Relaxed structures from a DFT study of these cases:
- bis(cyclopentadienyl)dimethylhafnium adsorbed on a full inhibitor layer of acetylacetone (enol) (bound by Hacac → C5H7O2* + ½ H2; 2.7 per nm²) on bare W(110)
- the reaction [C5H7O2]* + HfCp2Me2 → Me* + [C5H7O2]Hf(C5H5)2Me* (HfCp2Me2 = bis(cyclopentadienyl)dimethylhafnium) at a full inhibitor layer of acetylacetone (enol) (bound by Hacac → C5H7O2* + ½ H2; 2.7 per nm²) on bare W(110)
- the reaction HfCp2Me2 → Hf(C5H5)2Me* + Me* (HfCp2Me2 = bis(cyclopentadienyl)dimethylhafnium) at a full inhibitor layer of acetylacetone (enol) (bound by Hacac → C5H7O2* + ½ H2; 2.7 per nm²) on bare W(110)
- bis(cyclopentadienyl)dimethylhafnium adsorbed on a full inhibitor layer of acetylacetone (enol) (bound by Hacac → C5H7O2* + ½ H2; 2.7 per nm²), less one molecule per cell, on bare W(110)
- the reaction HfCp2Me2 → Hf(C5H5)2Me* + Me* (HfCp2Me2 = bis(cyclopentadienyl)dimethylhafnium) at a full inhibitor layer of acetylacetone (enol) (bound by Hacac → C5H7O2* + ½ H2; 2.7 per nm²), less one molecule per cell, on bare W(110)

They can include metastable forms and reference structures, such as a clean host or a free molecule. Learned potentials proposed many of the starting structures, and made any amorphous part.

A slab (C32H44HfO8W84), relaxed in r2SCAN+rVV10 with the first 42 atoms held:
169
Lattice="12.9382 0 0 -5.9863 11.47 0 0 0 30" pbc="T T F"
W 3.862 0.273 6
W 11.586 0.819 6
W 6.373 1.365 6
W 1.159 1.912 6
W 8.883 2.458 6
W 3.669 3.004 6
W -1.545 3.55 6
W 6.179 4.096 6
W 0.965 4.643 6
W 8.69 5.189 6
W 3.476 5.735 6
W -1.738 6.281 6
W 5.986 6.827 6
W 0.772 7.374 6
W 8.497 7.92 6
W 3.283 8.466 6
W -1.931 9.012 6
W 5.793 9.558 6
W 0.579 10.104 6
W -4.635 10.651 6
W 3.09 11.197 6
W 0 0 8.235
W 7.724 0.546 8.235
W 2.51 1.092 8.235
W 10.235 1.639 8.235
W 5.021 2.185 8.235
W -0.193 2.731 8.235
W 7.531 3.277 8.235
W 2.317 3.823 8.235
W 10.042 4.37 8.235
W 4.828 4.916 8.235
W -0.386 5.462 8.235
W 7.338 6.008 8.235
W 2.124 6.554 8.235
W -3.09 7.101 8.235
W 4.635 7.647 8.235
W -0.579 8.193 8.235
W 7.145 8.739 8.235
W 1.931 9.285 8.235
W -3.283 9.832 8.235
W 4.441 10.378 8.235
W -0.772 10.924 8.235
W 8.669 5.188 10.446
W 0.753 7.373 10.429
W -1.92 8.997 10.447
W 5.781 9.562 10.44
W 3.841 0.278 10.464
W 11.598 0.826 10.452
W 6.367 1.348 10.516
W 1.152 1.893 10.5
W 8.861 2.456 10.465
W 3.655 3.008 10.469
W -1.542 3.53 10.497
W 6.161 4.066 10.496
W 0.945 4.64 10.464
W 3.477 5.714 10.51
W -1.753 6.256 10.464
W 5.981 6.82 10.469
W 8.516 7.923 10.49
W 3.268 8.441 10.46
W 0.599 10.116 10.482
W -4.637 10.631 10.517
W 3.102 11.186 10.451
W 4.437 10.298 12.535
W 2.517 1.034 12.621
W 7.56 3.256 12.636
W -0.386 5.467 12.624
W 7.356 5.964 12.596
W 2.058 6.564 12.638
W -0.571 8.146 12.557
W -0.812 10.89 12.647
W 7.862 0.51 12.706
W 10.208 1.595 12.656
W -0.135 2.771 12.73
W 2.267 3.78 12.714
W 9.98 4.36 12.681
W 4.911 4.965 12.725
W -3.093 7.091 12.675
W 4.67 7.624 12.679
W 7.053 8.692 12.654
W 1.892 9.277 12.674
W -3.158 9.79 12.724
W 4.978 2.11 12.808
W 6.905 11.384 12.825
O 11.992 1.481 14.143
O 7.508 1.898 14.244
O 4.125 3.733 14.159
O -0.637 4.19 14.279
O -3.514 8.427 14.314
O 1.479 10.645 14.314
O -3.607 11.171 14.269
O 4.489 6.418 14.365
C 2.334 5.292 14.623
C 3.093 6.556 14.623
C 8.042 8.422 14.636
C 5.505 0.581 14.744
C 10.694 1.616 14.734
C 6.157 1.901 14.694
C -2.006 4.262 14.694
C 0.096 10.71 14.653
C 10.227 2.987 14.75
C 2.844 3.921 14.771
C 7.428 9.726 14.802
C -4.947 11.076 14.753
H 1.39 5.372 15.158
H 7.985 6.347 15.188
H 4.586 0.581 15.328
H 9.268 3.059 15.255
H -0.07 8.687 15.354
H 6.513 9.683 15.383
H 4.642 11.096 15.506
H -1.806 6.199 15.602
C 7.661 7.321 15.585
H 3.22 8.495 15.556
H 6.328 3.797 15.686
H 6.58 7.284 15.705
C -0.309 9.702 15.692
C 10.337 0.639 15.804
H 0.873 1.496 15.762
C 2.826 7.496 15.767
H 9.253 0.639 15.929
C 6.09 2.757 15.928
C -2.156 5.196 15.863
H 1.751 7.587 15.928
H -1.384 9.749 15.867
C 0.855 0.434 15.991
H 2.953 2.186 16.022
C 2.679 3.239 16.084
H 9.735 5.266 16.158
H 5.114 2.732 16.4
H 1.637 3.309 16.395
H -0.091 0.202 16.473
H 8.134 7.453 16.567
H 0.221 9.886 16.637
H 1.659 0.208 16.702
H 6.827 2.39 16.653
H -1.58 4.83 16.723
H 3.282 7.122 16.691
H 10.803 0.873 16.769
H 5.212 5.965 16.833
H 5.204 8.511 16.813
H 3.292 3.727 16.852
C 5.327 8.899 17.812
H 7.464 5.018 17.935
C 5.332 5.649 17.859
H 7.463 9.525 17.864
C 6.511 5.124 18.432
C 6.508 9.447 18.361
H 3.301 5.964 18.735
H 8.763 7.254 18.681
H 3.295 8.623 18.689
C 4.316 8.953 18.806
C 4.323 5.638 18.858
Hf 6.021 7.309 19.606
C 8.264 7.307 19.655
C 6.229 9.837 19.689
C 6.235 4.789 19.776
C 4.883 5.097 20.038
C 4.876 9.54 19.962
H 8.636 8.212 20.149
H 8.617 6.445 20.232
H 6.939 10.253 20.388
H 6.946 4.401 20.49
H 4.37 9.705 20.9
H 4.377 4.972 20.982
C 5.753 7.35 21.83
H 4.709 7.359 22.164
H 6.223 6.473 22.287
H 6.227 8.242 22.253

A slab (C32H44HfO8W84), relaxed in r2SCAN+rVV10 with the first 42 atoms held:
169
Lattice="12.9382 0 0 -5.9863 11.47 0 0 0 30" pbc="T T F"
W 3.862 0.273 6
W 11.586 0.819 6
W 6.373 1.365 6
W 1.159 1.912 6
W 8.883 2.458 6
W 3.669 3.004 6
W -1.545 3.55 6
W 6.179 4.096 6
W 0.965 4.643 6
W 8.69 5.189 6
W 3.476 5.735 6
W -1.738 6.281 6
W 5.986 6.827 6
W 0.772 7.374 6
W 8.497 7.92 6
W 3.283 8.466 6
W -1.931 9.012 6
W 5.793 9.558 6
W 0.579 10.104 6
W -4.635 10.651 6
W 3.09 11.197 6
W 0 0 8.235
W 7.724 0.546 8.235
W 2.51 1.092 8.235
W 10.235 1.639 8.235
W 5.021 2.185 8.235
W -0.193 2.731 8.235
W 7.531 3.277 8.235
W 2.317 3.823 8.235
W 10.042 4.37 8.235
W 4.828 4.916 8.235
W -0.386 5.462 8.235
W 7.338 6.008 8.235
W 2.124 6.554 8.235
W -3.09 7.101 8.235
W 4.635 7.647 8.235
W -0.579 8.193 8.235
W 7.145 8.739 8.235
W 1.931 9.285 8.235
W -3.283 9.832 8.235
W 4.441 10.378 8.235
W -0.772 10.924 8.235
W 8.669 5.189 10.445
W 0.753 7.374 10.429
W -1.92 8.998 10.447
W 5.782 9.563 10.439
W 3.842 0.278 10.464
W 11.598 0.826 10.451
W 6.367 1.348 10.517
W 1.153 1.892 10.5
W 8.861 2.457 10.465
W 3.655 3.008 10.468
W -1.541 3.529 10.498
W 6.162 4.066 10.496
W 0.945 4.64 10.464
W 3.477 5.714 10.509
W -1.753 6.256 10.464
W 5.98 6.82 10.467
W 8.517 7.923 10.49
W 3.268 8.442 10.46
W 0.599 10.116 10.482
W -4.637 10.631 10.518
W 3.102 11.187 10.451
W 4.439 10.299 12.534
W 2.52 1.034 12.62
W 7.56 3.258 12.634
W -0.386 5.467 12.623
W 7.354 5.966 12.595
W 2.059 6.563 12.637
W -0.57 8.147 12.557
W -0.812 10.89 12.649
W 7.861 0.511 12.706
W 10.206 1.598 12.657
W -0.134 2.769 12.731
W 2.267 3.779 12.713
W 9.979 4.36 12.679
W 4.91 4.966 12.724
W -3.092 7.09 12.674
W 4.67 7.624 12.677
W 7.053 8.693 12.654
W 1.892 9.277 12.674
W -3.157 9.788 12.725
W 4.976 2.111 12.81
W 6.907 11.384 12.827
O 11.993 1.481 14.146
O 7.503 1.901 14.243
O 4.125 3.734 14.16
O -0.636 4.188 14.278
O -3.512 8.424 14.315
O 1.48 10.645 14.316
O -3.612 11.169 14.267
O 4.485 6.422 14.366
C 2.332 5.291 14.623
C 3.09 6.556 14.623
C 8.045 8.418 14.64
C 5.505 0.578 14.749
C 10.694 1.618 14.734
C 6.153 1.899 14.697
C 10.226 2.989 14.746
C -2.005 4.263 14.692
C 0.098 10.709 14.655
C 2.843 3.921 14.77
C 7.429 9.72 14.805
C -4.951 11.072 14.754
H 1.388 5.371 15.158
H 7.99 6.343 15.196
H 4.588 0.576 15.334
H 9.266 3.062 15.25
H -0.069 8.683 15.348
H 6.513 9.675 15.385
H 4.645 11.1 15.512
H -1.804 6.2 15.599
C 7.665 7.317 15.59
H 3.212 8.495 15.556
H 6.322 3.797 15.685
H 6.584 7.279 15.71
C -0.306 9.697 15.69
C 10.336 0.644 15.807
H 0.866 1.49 15.77
C 2.82 7.496 15.767
H 9.252 0.641 15.93
C 6.086 2.758 15.929
C -2.153 5.196 15.861
H 1.746 7.583 15.928
H -1.382 9.745 15.867
C 0.852 0.428 15.994
H 2.947 2.18 16.013
C 2.675 3.234 16.08
H 9.739 5.266 16.16
H 5.111 2.731 16.404
H 1.631 3.303 16.388
H -0.093 0.191 16.477
H 8.136 7.454 16.572
H 0.225 9.876 16.635
H 1.658 0.201 16.704
H 6.825 2.393 16.653
H -1.573 4.831 16.719
H 3.277 7.123 16.69
H 10.8 0.882 16.772
H 5.205 5.969 16.822
H 5.199 8.513 16.812
H 3.286 3.717 16.852
C 5.324 5.646 17.846
C 5.308 8.896 17.814
H 7.461 5.032 17.926
H 7.439 9.535 17.895
C 6.505 5.126 18.42
C 6.478 9.448 18.38
H 3.287 5.937 18.715
H 8.738 7.287 18.706
H 3.267 8.6 18.665
C 4.311 5.618 18.841
C 4.285 8.937 18.796
Hf 5.99 7.298 19.606
C 8.233 7.313 19.677
C 6.181 9.828 19.708
C 6.226 4.778 19.76
C 4.87 5.072 20.018
C 4.827 9.52 19.963
H 8.593 6.443 20.238
H 8.59 8.212 20.192
H 6.88 10.243 20.418
H 6.936 4.391 20.474
H 4.308 9.675 20.895
H 4.361 4.935 20.959
C 5.698 7.324 21.827
H 4.651 7.318 22.15
H 6.174 6.45 22.283
H 6.157 8.218 22.261

A slab (C32H44HfO8W84), relaxed in r2SCAN+rVV10 with the first 42 atoms held:
169
Lattice="12.9382 0 0 -5.9863 11.47 0 0 0 30" pbc="T T F"
W 3.862 0.273 6
W 11.586 0.819 6
W 6.373 1.365 6
W 1.159 1.912 6
W 8.883 2.458 6
W 3.669 3.004 6
W -1.545 3.55 6
W 6.179 4.096 6
W 0.965 4.643 6
W 8.69 5.189 6
W 3.476 5.735 6
W -1.738 6.281 6
W 5.986 6.827 6
W 0.772 7.374 6
W 8.497 7.92 6
W 3.283 8.466 6
W -1.931 9.012 6
W 5.793 9.558 6
W 0.579 10.104 6
W -4.635 10.651 6
W 3.09 11.197 6
W 0 0 8.235
W 7.724 0.546 8.235
W 2.51 1.092 8.235
W 10.235 1.639 8.235
W 5.021 2.185 8.235
W -0.193 2.731 8.235
W 7.531 3.277 8.235
W 2.317 3.823 8.235
W 10.042 4.37 8.235
W 4.828 4.916 8.235
W -0.386 5.462 8.235
W 7.338 6.008 8.235
W 2.124 6.554 8.235
W -3.09 7.101 8.235
W 4.635 7.647 8.235
W -0.579 8.193 8.235
W 7.145 8.739 8.235
W 1.931 9.285 8.235
W -3.283 9.832 8.235
W 4.441 10.378 8.235
W -0.772 10.924 8.235
W 11.587 0.816 10.435
W 0.963 4.656 10.423
W 0.75 7.373 10.439
W 3.839 0.279 10.467
W 6.37 1.347 10.526
W 1.151 1.906 10.499
W 8.877 2.46 10.49
W 3.652 3.019 10.47
W -1.556 3.53 10.471
W 6.157 4.063 10.486
W 8.681 5.189 10.463
W 3.472 5.722 10.51
W -1.758 6.258 10.462
W 5.984 6.823 10.468
W 8.509 7.926 10.481
W 3.265 8.457 10.457
W -1.924 8.993 10.462
W 5.785 9.558 10.453
W 0.589 10.114 10.49
W -4.634 10.627 10.505
W 3.101 11.206 10.469
W 4.423 10.298 12.544
W 2.543 1.063 12.608
W -0.141 2.793 12.612
W 7.556 3.256 12.625
W -0.445 5.422 12.567
W 7.348 5.958 12.583
W 2.118 6.6 12.635
W -0.574 8.148 12.602
W 7.851 0.528 12.707
W 4.895 4.946 12.701
W -3.111 7.086 12.7
W 4.661 7.616 12.705
W 7.071 8.679 12.656
W 1.861 9.268 12.661
W -3.194 9.801 12.733
W -0.829 10.866 12.676
W 10.287 1.62 12.783
W 4.951 2.106 12.803
W 2.2 3.862 12.757
W 9.97 4.303 12.772
W 6.918 11.397 12.78
O 12.089 1.467 13.877
O 7.382 1.932 14.215
O 4.065 3.75 14.153
C -1.278 6.765 14.307
O -3.585 8.478 14.323
O 1.407 10.674 14.292
O -3.652 11.204 14.261
O 4.665 6.37 14.377
C 2.406 5.431 14.603
H -0.745 5.831 14.647
C 3.3 6.614 14.629
C 5.417 0.608 14.723
C 6.056 1.929 14.704
C 7.982 8.476 14.684
C 0.039 10.739 14.692
H 4.774 10.729 14.723
C -4.996 11.121 14.733
C 2.808 4.014 14.784
O 9.908 4.266 14.757
H -2.268 6.647 14.785
H -0.79 7.609 14.834
C 7.382 9.778 14.822
C 9.92 1.26 14.895
H 1.495 5.608 15.172
H 4.497 0.588 15.305
H 7.962 6.421 15.321
H 6.459 9.742 15.392
H 3.133 10.809 15.398
C 4.097 11.324 15.383
H 0.883 1.595 15.613
H 3.713 8.474 15.619
H 6.199 3.822 15.718
C 7.636 7.406 15.684
C 9.861 3.581 15.848
H 6.558 7.358 15.84
C 3.147 7.556 15.795
H 0.225 8.893 15.755
C 0.757 0.555 15.906
C 9.832 2.183 15.922
C 6 2.771 15.949
H 2.102 7.829 15.946
C -0.239 9.871 15.885
H -1.313 9.737 16.023
H 2.871 2.33 16.111
C 2.633 3.394 16.128
H 12.675 0.436 16.27
H 5.035 2.697 16.439
H 1.589 3.504 16.43
H 4.539 11.253 16.388
H 6.771 2.414 16.643
H 8.13 7.598 16.649
H 1.452 0.314 16.722
H 0.241 6.422 16.738
H 3.526 7.084 16.712
H 0.184 10.317 16.795
H 9.815 1.804 16.947
H 3.264 3.891 16.877
H 9.555 5.384 16.952
C 9.997 4.396 17.072
H -1.792 4.564 17.185
H -2.15 7.492 17.34
H -0.388 2.405 17.614
C -0.105 6.684 17.726
H 9.609 3.896 17.961
C -1.361 7.272 18.046
C -0.397 2.767 18.632
H 1.595 3.729 18.849
C 0.632 6.57 18.93
H 1.636 6.187 19.021
Hf -1.245 5.028 19.142
C 0.649 3.455 19.29
H 10.536 2.121 19.382
C -1.4 7.507 19.433
C 11.482 2.605 19.57
H 9.04 5.963 19.672
C -0.18 7.053 19.994
H -2.231 7.921 19.981
C 9.712 5.287 20.217
H 9.172 4.341 20.346
C 0.236 3.728 20.619
C -1.06 3.192 20.795
H 0.102 7.115 21.035
H 9.824 5.716 21.22
H 0.817 4.244 21.369
H -1.655 3.247 21.692

A slab (C32H44HfO8W84, net moment 1 μB), relaxed in r2SCAN+rVV10 with the first 42 atoms held:
169
Lattice="12.9382 0 0 -5.9863 11.47 0 0 0 30" pbc="T T F"
W 3.862 0.273 6
W 11.586 0.819 6
W 6.373 1.365 6
W 1.159 1.912 6
W 8.883 2.458 6
W 3.669 3.004 6
W -1.545 3.55 6
W 6.179 4.096 6
W 0.965 4.643 6
W 8.69 5.189 6
W 3.476 5.735 6
W -1.738 6.281 6
W 5.986 6.827 6
W 0.772 7.374 6
W 8.497 7.92 6
W 3.283 8.466 6
W -1.931 9.012 6
W 5.793 9.558 6
W 0.579 10.104 6
W -4.635 10.651 6
W 3.09 11.197 6
W 0 0 8.235
W 7.724 0.546 8.235
W 2.51 1.092 8.235
W 10.235 1.639 8.235
W 5.021 2.185 8.235
W -0.193 2.731 8.235
W 7.531 3.277 8.235
W 2.317 3.823 8.235
W 10.042 4.37 8.235
W 4.828 4.916 8.235
W -0.386 5.462 8.235
W 7.338 6.008 8.235
W 2.124 6.554 8.235
W -3.09 7.101 8.235
W 4.635 7.647 8.235
W -0.579 8.193 8.235
W 7.145 8.739 8.235
W 1.931 9.285 8.235
W -3.283 9.832 8.235
W 4.441 10.378 8.235
W -0.772 10.924 8.235
W 11.588 0.817 10.435
W 0.962 4.655 10.424
W 0.75 7.372 10.44
W 3.84 0.279 10.467
W 6.37 1.346 10.525
W 1.151 1.907 10.5
W 8.876 2.46 10.487
W 3.653 3.018 10.471
W -1.556 3.531 10.473
W 6.157 4.063 10.485
W 8.683 5.19 10.466
W 3.471 5.722 10.512
W -1.758 6.259 10.462
W 5.984 6.823 10.467
W 8.509 7.926 10.48
W 3.265 8.456 10.456
W -1.925 8.991 10.463
W 5.785 9.559 10.451
W 0.588 10.112 10.49
W -4.634 10.628 10.504
W 3.101 11.205 10.468
W 4.423 10.299 12.541
W 2.545 1.065 12.609
W -0.143 2.794 12.62
W 7.553 3.259 12.621
W -0.448 5.42 12.569
W 7.35 5.959 12.585
W 2.116 6.6 12.636
W -0.576 8.148 12.605
W 7.846 0.528 12.704
W 4.899 4.943 12.699
W -3.11 7.085 12.702
W 4.661 7.617 12.7
W 7.069 8.684 12.651
W 1.863 9.266 12.661
W -3.196 9.801 12.731
W -0.83 10.86 12.676
W 10.284 1.622 12.777
W 4.953 2.099 12.812
W 2.199 3.864 12.759
W 9.97 4.298 12.771
W 6.918 11.401 12.782
O 12.083 1.467 13.883
O 4.07 3.747 14.145
O 7.357 1.927 14.202
C -1.295 6.763 14.3
O -3.597 8.481 14.315
O 1.415 10.668 14.292
O -3.655 11.205 14.257
O 4.672 6.369 14.365
C 2.417 5.43 14.607
H -0.768 5.817 14.621
C 3.309 6.613 14.628
C 5.415 0.579 14.734
C 6.039 1.908 14.716
C 7.971 8.483 14.677
C 0.048 10.718 14.695
H 4.78 10.716 14.697
C -4.997 11.127 14.737
C 2.815 4.013 14.784
O 9.845 4.25 14.787
H -2.282 6.637 14.786
C 7.377 9.786 14.821
C 9.906 1.245 14.872
H -0.799 7.582 14.855
H 1.512 5.618 15.178
H 4.494 0.55 15.314
H 7.913 6.422 15.287
H 6.455 9.751 15.392
H 3.154 10.799 15.411
C 4.116 11.315 15.365
H 0.874 1.6 15.622
H 3.691 8.493 15.593
H 6.188 3.794 15.741
C 7.615 7.41 15.667
C 9.677 3.55 15.848
H 6.539 7.385 15.84
C 3.163 7.557 15.793
H 0.251 8.863 15.751
C 0.763 0.558 15.912
C 9.708 2.151 15.9
C -0.22 9.838 15.883
C 5.993 2.741 15.966
H 2.115 7.784 15.985
H -1.293 9.694 16.027
H 2.878 2.309 16.078
C 2.649 3.374 16.119
H 12.689 0.431 16.295
H 1.613 3.486 16.444
H 4.581 11.261 16.358
H 5.031 2.661 16.462
H -0.042 5.422 16.585
H 8.132 7.575 16.624
H 1.471 0.322 16.717
H 6.767 2.38 16.653
H 3.588 7.104 16.698
H 0.202 10.285 16.793
H 9.618 1.758 16.915
H 3.298 3.851 16.865
H 9.034 5.292 16.907
C 9.5 4.329 17.109
C 0.086 5.995 17.491
H 10.484 4.531 17.57
H -1.811 7.155 17.606
H -0.628 2.464 17.69
H 8.914 3.781 17.846
C -0.843 6.921 18.026
H 2.101 5.373 18.214
C 1.211 5.963 18.358
C -0.482 2.665 18.742
H 1.71 3.044 18.898
C -0.317 7.429 19.228
C 0.75 2.963 19.384
C 0.955 6.832 19.45
H 10.405 2.437 19.58
Hf -0.658 4.973 19.597
C 11.457 2.616 19.746
H -3.156 6.405 19.927
H -0.815 8.122 19.889
H 1.632 7.056 20.259
C -2.635 5.593 20.441
H 9.58 4.802 20.65
C 0.502 3.139 20.77
C -0.883 2.911 20.985
H -2.338 6.002 21.425
H 1.239 3.346 21.53
H -1.398 2.995 21.931

A slab (C20H28O8W84), relaxed in r2SCAN+rVV10 with the first 42 atoms held:
140
Lattice="12.9382 0 0 -5.9863 11.47 0 0 0 25" pbc="T T F"
W 3.862 0.273 6
W 11.586 0.819 6
W 6.373 1.365 6
W 1.159 1.912 6
W 8.883 2.458 6
W 3.669 3.004 6
W -1.545 3.55 6
W 6.179 4.096 6
W 0.965 4.643 6
W 8.69 5.189 6
W 3.476 5.735 6
W -1.738 6.281 6
W 5.986 6.827 6
W 0.772 7.374 6
W 8.497 7.92 6
W 3.283 8.466 6
W -1.931 9.012 6
W 5.793 9.558 6
W 0.579 10.104 6
W -4.635 10.651 6
W 3.09 11.197 6
W 0 0 8.235
W 7.724 0.546 8.235
W 2.51 1.092 8.235
W 10.235 1.639 8.235
W 5.021 2.185 8.235
W -0.193 2.731 8.235
W 7.531 3.277 8.235
W 2.317 3.823 8.235
W 10.042 4.37 8.235
W 4.828 4.916 8.235
W -0.386 5.462 8.235
W 7.338 6.008 8.235
W 2.124 6.554 8.235
W -3.09 7.101 8.235
W 4.635 7.647 8.235
W -0.579 8.193 8.235
W 7.145 8.739 8.235
W 1.931 9.285 8.235
W -3.283 9.832 8.235
W 4.441 10.378 8.235
W -0.772 10.924 8.235
W 0.751 7.377 10.434
W -1.926 9.01 10.448
W 5.783 9.56 10.435
W 3.847 0.285 10.461
W 11.61 0.83 10.455
W 6.378 1.348 10.525
W 1.158 1.902 10.477
W 8.884 2.457 10.494
W 3.656 3.018 10.467
W -1.542 3.531 10.493
W 6.166 4.061 10.489
W 0.923 4.635 10.475
W 8.673 5.183 10.457
W 3.47 5.719 10.506
W -1.758 6.257 10.472
W 5.98 6.813 10.461
W 8.513 7.92 10.485
W 3.265 8.44 10.456
W 0.598 10.12 10.49
W -4.628 10.638 10.492
W 3.108 11.182 10.454
W -0.581 8.177 12.544
W 4.461 10.326 12.528
W 2.492 1.09 12.6
W -0.497 5.498 12.647
W 7.352 5.947 12.594
W 2.072 6.575 12.64
W 7.042 8.649 12.643
W 7.872 0.522 12.703
W 10.293 1.546 12.665
W 7.58 3.233 12.663
W 2.22 3.815 12.685
W 10 4.353 12.738
W 4.907 4.947 12.688
W -3.131 7.109 12.656
W 4.663 7.629 12.68
W 1.898 9.277 12.676
W -3.19 9.819 12.745
W -0.837 10.901 12.671
W 6.944 11.413 12.745
W 4.977 2.119 12.795
W -0.171 2.746 12.812
O 4.154 3.713 14.143
O -3.97 11.213 14.153
O 7.543 1.902 14.283
O 4.572 6.393 14.342
O -3.6 8.467 14.309
O 1.465 10.656 14.297
C -1.37 4.286 14.553
C 2.406 5.289 14.62
C 3.191 6.539 14.62
C 5.512 0.611 14.745
O 10.278 1.597 14.748
C 6.181 1.923 14.688
O -0.471 3.216 14.7
C 2.871 3.902 14.722
H -0.186 6.183 14.727
C 7.965 8.411 14.676
C 0.093 10.732 14.662
C 7.249 9.657 14.795
C -5.281 11.064 14.767
C 10.141 3.937 14.956
H 1.507 5.385 15.214
H 8.02 6.337 15.245
C -0.884 5.519 15.302
H 6.302 9.527 15.312
H 4.609 0.624 15.351
C 9.95 2.602 15.439
H -0.025 8.727 15.405
H 9.698 4.691 15.6
H -1.715 6.165 15.58
C 7.665 7.299 15.642
H 3.414 8.445 15.589
H 6.381 3.81 15.701
C -0.282 9.742 15.729
H 0.591 1.458 15.822
H 2.853 2.081 15.847
H 6.591 7.215 15.811
C 2.983 7.46 15.794
C 6.058 2.787 15.915
H -1.356 9.772 15.919
C 0.508 0.394 16.014
C 2.602 3.136 15.971
H 1.92 7.593 15.996
H 1.537 3.205 16.195
H -0.329 5.195 16.189
H 5.039 2.819 16.282
H 12.431 0.21 16.372
H 8.171 7.473 16.602
H 6.691 2.37 16.705
H 3.462 7.044 16.69
H 0.258 9.953 16.662
H 1.212 0.094 16.802
C 9.461 2.342 16.824
H 3.158 3.544 16.824
H 8.939 1.387 16.87
H 8.822 3.149 17.18
H 10.334 2.293 17.486

A slab (C32H44HfO8W84), relaxed in r2SCAN+rVV10 with the first 42 atoms held:
169
Lattice="12.9382 0 0 -5.9863 11.47 0 0 0 30" pbc="T T F"
W 3.862 0.273 6
W 11.586 0.819 6
W 6.373 1.365 6
W 1.159 1.912 6
W 8.883 2.458 6
W 3.669 3.004 6
W -1.545 3.55 6
W 6.179 4.096 6
W 0.965 4.643 6
W 8.69 5.189 6
W 3.476 5.735 6
W -1.738 6.281 6
W 5.986 6.827 6
W 0.772 7.374 6
W 8.497 7.92 6
W 3.283 8.466 6
W -1.931 9.012 6
W 5.793 9.558 6
W 0.579 10.104 6
W -4.635 10.651 6
W 3.09 11.197 6
W 0 0 8.235
W 7.724 0.546 8.235
W 2.51 1.092 8.235
W 10.235 1.639 8.235
W 5.021 2.185 8.235
W -0.193 2.731 8.235
W 7.531 3.277 8.235
W 2.317 3.823 8.235
W 10.042 4.37 8.235
W 4.828 4.916 8.235
W -0.386 5.462 8.235
W 7.338 6.008 8.235
W 2.124 6.554 8.235
W -3.09 7.101 8.235
W 4.635 7.647 8.235
W -0.579 8.193 8.235
W 7.145 8.739 8.235
W 1.931 9.285 8.235
W -3.283 9.832 8.235
W 4.441 10.378 8.235
W -0.772 10.924 8.235
W 3.663 3.016 10.445
W 0.747 7.366 10.447
W -1.928 8.998 10.44
W 5.785 9.562 10.442
W 3.842 0.283 10.453
W 11.587 0.82 10.467
W 6.371 1.345 10.526
W 1.148 1.904 10.48
W 8.886 2.457 10.492
W -1.538 3.55 10.488
W 6.167 4.062 10.495
W 0.949 4.65 10.466
W 8.68 5.18 10.47
W 3.481 5.729 10.501
W -1.756 6.261 10.466
W 5.988 6.82 10.462
W 8.511 7.92 10.484
W 3.274 8.457 10.467
W 0.596 10.113 10.489
W -4.635 10.634 10.487
W 3.098 11.186 10.464
W 2.495 1.098 12.586
W 7.56 3.244 12.634
W 2.286 3.799 12.643
W 7.351 5.964 12.604
W -3.111 7.111 12.639
W -0.579 8.145 12.567
W 7.056 8.649 12.642
W 4.427 10.352 12.595
W -0.848 10.866 12.637
W 7.825 0.536 12.716
W 10.3 1.584 12.674
W -0.208 2.697 12.679
W 10.015 4.335 12.741
W 4.907 4.967 12.697
W -0.433 5.447 12.711
W 2.08 6.592 12.651
W 4.659 7.653 12.684
W 1.882 9.284 12.677
W -3.205 9.797 12.733
W -5.965 11.435 12.743
W 4.931 2.105 12.81
O 4.091 3.742 14.121
O -3.989 11.193 14.128
O 7.339 1.892 14.248
O 4.586 6.405 14.348
O -3.553 8.449 14.325
O 1.431 10.623 14.312
O -0.196 4.093 14.377
C 10.143 0.291 14.556
C -1.411 4.755 14.646
C 5.987 1.829 14.717
C 2.808 3.955 14.703
H 9.363 4.27 14.673
C 2.4 5.358 14.655
C 3.213 6.567 14.653
C 8.019 8.364 14.69
C 0.055 10.641 14.655
H 4.443 10.67 14.676
C 5.413 0.474 14.758
C 7.283 9.589 14.815
C -5.281 11.008 14.768
C 10.387 3.884 14.989
H 9.197 0.35 15.096
H 10.929 0.824 15.102
H 1.468 5.482 15.195
H 4.485 0.428 15.323
H 8.111 6.288 15.273
H 0.014 8.61 15.324
H 6.339 9.441 15.334
H -0.369 6.517 15.388
C -1.231 5.895 15.64
H -2.112 6.54 15.631
H 3.456 8.5 15.568
H 2.752 2.083 15.716
C 7.728 7.244 15.655
C -0.302 9.598 15.676
H 6.063 3.68 15.831
H 6.653 7.141 15.81
C 3.026 7.522 15.803
H -1.38 9.568 15.841
H 0.525 1.391 15.853
C 2.484 3.128 15.89
H 8.165 3.109 15.913
C 0.554 0.319 16.037
C 5.802 2.628 15.978
H 1.407 3.181 16.04
H 1.967 7.662 16.018
C 10.248 3.243 16.201
H 4.767 2.581 16.294
H 12.546 0.035 16.499
C 8.903 2.802 16.639
H -1.099 5.487 16.648
H 8.216 7.435 16.621
H 0.209 9.798 16.628
H 1.359 0.085 16.75
H 8.835 1.716 16.738
H 3.517 7.126 16.702
H 6.409 2.211 16.787
H 2.98 3.493 16.798
O 11.244 3.108 17.064
H 10.504 0.19 17.449
H 0.683 4.602 17.515
H 8.671 3.25 17.608
H 1.642 2.188 18.215
C 10.628 0.444 18.492
C 0.647 4.168 18.501
C 1.133 2.886 18.862
H 6.73 11.255 18.927
H 8.68 1.377 19.011
Hf -1.34 2.709 19.015
H 10.135 5.083 19.175
C 11.802 0.25 19.264
C 9.669 1.07 19.31
C 0.045 4.742 19.634
H 9.046 3.81 19.734
H -0.448 5.7 19.674
C 10.074 4.177 19.791
C 0.875 2.701 20.241
C 11.537 0.727 20.575
C 10.233 1.252 20.596
C 0.182 3.832 20.714
H 1.155 1.835 20.818
H 10.243 4.491 20.825
H 12.217 0.7 21.41
H 9.746 1.718 21.438
H -0.186 3.981 21.718
